Relaxed crystal structures

BaAgAl3 (I4mm), relaxed in r2SCAN:
{"group": "I4mm", "cell": {"a": 4.475, "c": 11.731}, "sites": [["Ba", "2a", 0, 0, 0], ["Ag", "2a", 0, 0, 0.6233], ["Al", "2a", 0, 0, 0.3844], ["Al", "4b", 0, 0.5, 0.2504]]}

KAgAl3 (I4mm), relaxed in r2SCAN:
{"group": "I4mm", "cell": {"a": 4.36, "c": 11.791}, "sites": [["K", "2a", 0, 0, 0], ["Ag", "2a", 0, 0, 0.6155], ["Al", "2a", 0, 0, 0.3835], ["Al", "4b", 0, 0.5, 0.2484]]}

LiAgAl6 (Fm-3m), relaxed in r2SCAN:
{"group": "Fm-3m", "cell": {"a": 8.041}, "sites": [["Li", "4a", 0, 0, 0], ["Ag", "4b", 0.5, 0.5, 0.5], ["Al", "24d", 0, 0.25, 0.25]]}

AgAu2Al6 (P-3m1), relaxed in r2SCAN:
{"group": "P-3m1", "cell": {"a": 4.264, "c": 10.408}, "sites": [["Ag", "1a", 0, 0, 0], ["Au", "2d", "1/3", "2/3", 0.3339], ["Al", "2c", 0, 0, 0.2529], ["Al", "2d", "1/3", "2/3", 0.5841], ["Al", "2d", "1/3", "2/3", 0.0842]]}

Ag3CdAl2 (P-6m2), relaxed in r2SCAN:
{"group": "P-6m2", "cell": {"a": 2.966, "c": 13.53}, "sites": [["Cd", "1a", 0, 0, 0], ["Ag", "2h", "1/3", "2/3", 0.1807], ["Al", "2g", 0, 0, 0.3387], ["Ag", "1d", "1/3", "2/3", 0.5]]}

Ag3HgAl2 (P-6m2), relaxed in r2SCAN:
{"group": "P-6m2", "cell": {"a": 2.998, "c": 13.516}, "sites": [["Hg", "1a", 0, 0, 0], ["Ag", "2h", "1/3", "2/3", 0.184], ["Al", "2g", 0, 0, 0.34], ["Ag", "1d", "1/3", "2/3", 0.5]]}

Ag4Cd2Al3 (R-3m), relaxed in PBEsol:
{"group": "R-3m", "cell": {"a": 2.97, "c": 60.439}, "sites": [["Al", "3a", 0, 0, 0], ["Al", "6c", 0, 0, 0.0714], ["Cd", "6c", 0, 0, 0.1456], ["Ag", "6c", 0, 0, 0.2272], ["Ag", "6c", 0, 0, 0.2974]]}

Ag5Cd3Al4 (P-6m2), relaxed in PBEsol:
{"group": "P-6m2", "cell": {"a": 2.978, "c": 26.891}, "sites": [["Cd", "1a", 0, 0, 0], ["Cd", "2h", "1/3", "2/3", 0.095], ["Ag", "2g", 0, 0, 0.1835], ["Al", "2h", "1/3", "2/3", 0.261], ["Ag", "2g", 0, 0, 0.3407], ["Al", "2h", "1/3", "2/3", 0.4202], ["Ag", "1b", 0, 0, 0.5]]}

Ag3CdAl2 (P3m1), relaxed in r2SCAN:
{"group": "P3m1", "cell": {"a": 2.965, "c": 13.66}, "sites": [["Cd", "1a", 0, 0, 0], ["Al", "1b", "1/3", "2/3", 0.1779], ["Ag", "1a", 0, 0, 0.3353], ["Ag", "1b", "1/3", "2/3", 0.5091], ["Al", "1a", 0, 0, 0.665], ["Ag", "1b", "1/3", "2/3", 0.8222]]}

Ag4CdAl3 (P3m1), relaxed in r2SCAN:
{"group": "P3m1", "cell": {"a": 2.958, "c": 18.028}, "sites": [["Cd", "1a", 0, 0, 0], ["Al", "1b", "1/3", "2/3", 0.1346], ["Ag", "1a", 0, 0, 0.2541], ["Ag", "1b", "1/3", "2/3", 0.3862], ["Al", "1a", 0, 0, 0.5043], ["Ag", "1b", "1/3", "2/3", 0.6259], ["Al", "1a", 0, 0, 0.7464], ["Ag", "1b", "1/3", "2/3", 0.8648]]}

Ag4CdAl3 (P3m1), relaxed in PBEsol:
{"group": "P3m1", "cell": {"a": 2.95, "c": 17.793}, "sites": [["Cd", "1a", 0, 0, 0], ["Al", "1b", "1/3", "2/3", 0.135], ["Ag", "1a", 0, 0, 0.2542], ["Ag", "1b", "1/3", "2/3", 0.3861], ["Al", "1a", 0, 0, 0.5039], ["Ag", "1b", "1/3", "2/3", 0.6257], ["Al", "1a", 0, 0, 0.7465], ["Ag", "1b", "1/3", "2/3", 0.8649]]}

Ag3Cd2Al3 (P3m1), relaxed in r2SCAN:
{"group": "P3m1", "cell": {"a": 2.96, "c": 18.683}, "sites": [["Cd", "1a", 0, 0, 0], ["Cd", "1b", "1/3", "2/3", 0.1446], ["Al", "1a", 0, 0, 0.2803], ["Ag", "1b", "1/3", "2/3", 0.4015], ["Al", "1a", 0, 0, 0.5191], ["Ag", "1b", "1/3", "2/3", 0.6367], ["Al", "1a", 0, 0, 0.7537], ["Ag", "1b", "1/3", "2/3", 0.8681]]}

Ag4Cd2Al3 (R3m), relaxed in PBEsol:
{"group": "R3m", "cell": {"a": 2.972, "c": 60.294}, "sites": [["Al", "3a", 0, 0, 0], ["Ag", "3a", 0, 0, 0.3687], ["Al", "3a", 0, 0, 0.0711], ["Ag", "3a", 0, 0, 0.4391], ["Cd", "3a", 0, 0, 0.1456], ["Cd", "3a", 0, 0, 0.8547], ["Ag", "3a", 0, 0, 0.2276], ["Al", "3a", 0, 0, 0.9289], ["Ag", "3a", 0, 0, 0.2979]]}

Ag4Cd2Al3 (R3m), relaxed in r2SCAN:
{"group": "R3m", "cell": {"a": 2.979, "c": 61.216}, "sites": [["Al", "3a", 0, 0, 0], ["Ag", "3a", 0, 0, 0.3686], ["Al", "3a", 0, 0, 0.071], ["Ag", "3a", 0, 0, 0.439], ["Cd", "3a", 0, 0, 0.1456], ["Cd", "3a", 0, 0, 0.8547], ["Ag", "3a", 0, 0, 0.2277], ["Al", "3a", 0, 0, 0.9291], ["Ag", "3a", 0, 0, 0.298]]}

Ag4Cd2Al3 (P63/mmc), relaxed in r2SCAN:
{"group": "P6_3/mmc", "cell": {"a": 2.98, "c": 40.776}, "sites": [["Al", "2c", "1/3", "2/3", 0.25], ["Ag", "4f", "1/3", "2/3", 0.697], ["Al", "4f", "1/3", "2/3", 0.1436], ["Ag", "4f", "1/3", "2/3", 0.5916], ["Cd", "4f", "1/3", "2/3", 0.032]]}

Ag4Cd2Al3 (Amm2), relaxed in r2SCAN:
{"group": "Amm2", "cell": {"a": 2.953, "b": 13.571, "c": 7.897}, "sites": [["Al", "2b", 0.5, 0, 0], ["Al", "4d", 0, 0.341, 0.0136], ["Ag", "2a", 0, 0, 0.3022], ["Ag", "4d", 0, 0.1503, 0.8605], ["Ag", "2b", 0.5, 0, 0.639], ["Cd", "4e", 0.5, 0.3156, 0.6912]]}
